Relaxed structures: MgF2

In MgF2, one Mg atom in 8 was replaced by Ag or Bi. All runs used one cell of 24 atoms, in which the atoms and the lattice relaxed.

Ag substituting for Mg in MgF2 (Pbcn), 1 in 8, spin-polarized, relaxed in HSE06 (VASP):
24
Lattice="-4.6482 0 -5.213 4.6071 0 -5.1776 4.6277 -5.6117 0.0177" pbc="T T T"
Mg -0.075 -0.883 -9.186
Mg 2.278 -3.655 -9.083
F 3.471 -5.029 -8.471
F 3.34 -2.167 -8.191
F 1.041 -0.708 -7.467
F 1.266 -3.458 -7.317
Ag 4.602 -4.747 -6.476
Mg 2.271 -1.924 -6.488
F -1.317 -3.458 -5.671
F 3.55 -0.661 -5.687
F 3.338 -3.354 -5.534
F -1.093 -0.708 -5.521
F 1.053 -4.945 -4.79
F 5.864 -2.167 -4.762
F 1.232 -2.144 -4.767
F 5.733 -5.029 -4.482
Mg 2.298 -3.673 -3.888
Mg 0.023 -0.883 -3.803
F 3.544 -4.945 -2.985
F 3.365 -2.144 -3.008
F 1.259 -3.354 -2.242
F 1.047 -0.661 -2.088
Mg 4.623 -4.719 -1.281
Mg 2.326 -1.924 -1.288

Ag substituting for Mg in MgF2 (Pbcn), 1 in 8, spin-polarized, relaxed in PBEsol (GPAW):
24
Lattice="-4.6161 0 -5.1372 4.6638 0 -5.1811 4.6399 -5.6529 -0.0219" pbc="T T T"
Mg 0.022 -0.908 -9.107
Mg 2.362 -3.663 -9.039
F 3.55 -5.061 -8.341
F 3.433 -2.201 -8.144
F 1.149 -0.747 -7.458
F 1.328 -3.494 -7.301
Ag 4.67 -4.779 -6.471
Mg 2.338 -1.94 -6.455
F 3.602 -0.639 -5.659
F -1.268 -3.494 -5.597
F 3.377 -3.348 -5.496
F -1.089 -0.747 -5.44
F 1.262 -2.152 -4.755
F 5.907 -2.201 -4.797
F 1.076 -4.984 -4.745
F 5.79 -5.061 -4.6
Mg 2.338 -3.701 -3.88
Mg 0.038 -0.908 -3.791
F 3.599 -4.984 -3.016
F 3.413 -2.152 -3.005
F 1.299 -3.348 -2.265
F 1.073 -0.639 -2.102
Mg 4.646 -4.744 -1.312
Mg 2.337 -1.94 -1.306

Ag substituting for Mg in MgF2 (Pbcn), 1 in 8, spin-polarized, relaxed in r2SCAN (VASP):
24
Lattice="-4.608 0 -5.1818 4.5761 0 -5.1544 4.592 -5.5823 0.0137" pbc="T T T"
Mg -0.066 -0.881 -9.141
Mg 2.268 -3.632 -9.037
F 3.444 -5.01 -8.429
F 3.328 -2.163 -8.144
F 1.05 -0.708 -7.444
F 1.259 -3.439 -7.283
Mg 2.257 -1.913 -6.454
Ag 4.572 -4.714 -6.446
F 3.521 -0.65 -5.662
F -1.299 -3.439 -5.637
F 3.324 -3.316 -5.495
F -1.09 -0.708 -5.477
F 1.055 -4.926 -4.768
F 5.816 -2.163 -4.748
F 1.218 -2.139 -4.746
F 5.7 -5.01 -4.464
Mg 2.284 -3.656 -3.869
Mg 0.026 -0.881 -3.78
F 3.513 -4.926 -2.971
F 3.35 -2.139 -2.992
F 1.244 -3.316 -2.244
F 1.047 -0.65 -2.077
Mg 4.588 -4.694 -1.278
Mg 2.311 -1.913 -1.284

Bi substituting for Mg in MgF2 (Pbcn), 1 in 8, spin-polarized, relaxed in HSE06 (VASP):
24
Lattice="-4.4967 0 -5.2447 4.6913 0 -5.4205 4.594 -5.7459 -0.0879" pbc="T T T"
Mg 0.146 -0.982 -9.533
Mg 2.467 -3.742 -9.376
F 3.788 -5.116 -8.992
F 3.479 -2.263 -8.427
F 1.154 -0.895 -7.802
F 1.461 -3.591 -7.51
Bi 4.716 -4.848 -6.754
Mg 2.37 -2 -6.703
F 3.644 -0.665 -5.984
F 3.503 -3.234 -5.563
F -0.911 -0.895 -5.529
F 5.952 -2.263 -5.08
F 1.229 -5.048 -4.986
F 1.33 -2.127 -4.953
F 5.643 -5.116 -4.516
Mg 2.37 -3.688 -4.043
Mg 0.098 -0.982 -3.798
F 3.511 -5.048 -3.101
F 3.41 -2.127 -3.133
F 1.237 -3.234 -2.524
F 1.096 -0.665 -2.103
Mg 4.618 -4.834 -1.421
Mg 2.37 -2 -1.383
F 3.279 -3.591 -0.577

Bi substituting for Mg in MgF2 (Pbcn), 1 in 8, spin-polarized, relaxed in PBEsol (GPAW):
24
Lattice="-4.5029 0 -5.2494 4.6812 0 -5.4113 4.592 -5.7515 -0.081" pbc="T T T"
Mg 0.128 -0.99 -9.531
Mg 2.452 -3.741 -9.369
F 3.773 -5.122 -8.96
F 3.462 -2.262 -8.414
F 1.135 -0.895 -7.797
F 1.445 -3.591 -7.514
Bi 4.704 -4.85 -6.744
Mg 2.359 -1.997 -6.696
F 3.624 -0.651 -5.972
F 3.519 -3.219 -5.55
F -0.912 -0.895 -5.529
F 5.945 -2.262 -5.074
F 1.223 -5.071 -4.979
F 1.319 -2.146 -4.952
F 5.634 -5.122 -4.528
Mg 2.363 -3.708 -4.038
Mg 0.095 -0.99 -3.795
F 3.503 -5.071 -3.097
F 3.406 -2.146 -3.124
F 1.206 -3.219 -2.526
F 1.101 -0.651 -2.105
Mg 4.614 -4.835 -1.414
Mg 2.367 -1.997 -1.381
F 3.281 -3.591 -0.563

Bi substituting for Mg in MgF2 (Pbcn), 1 in 8, spin-polarized, relaxed in r2SCAN (VASP):
24
Lattice="-4.4609 0 -5.2165 4.6533 0 -5.3909 4.5571 -5.7195 -0.0872" pbc="T T T"
Mg 0.145 -0.981 -9.49
Mg 2.447 -3.719 -9.325
F 3.757 -5.094 -8.945
F 3.453 -2.258 -8.373
F 1.153 -0.903 -7.777
F 1.443 -3.575 -7.474
Bi 4.677 -4.828 -6.717
Mg 2.35 -1.99 -6.667
F 3.604 -0.649 -5.955
F 3.49 -3.196 -5.522
F -0.912 -0.903 -5.482
F 5.901 -2.258 -5.061
F 1.226 -5.034 -4.958
F 1.314 -2.121 -4.93
F 5.598 -5.094 -4.489
Mg 2.351 -3.673 -4.021
Mg 0.096 -0.981 -3.769
F 3.475 -5.034 -3.085
F 3.388 -2.121 -3.113
F 1.212 -3.196 -2.52
F 1.097 -0.649 -2.087
Mg 4.581 -4.811 -1.413
Mg 2.352 -1.99 -1.376
F 3.258 -3.575 -0.569
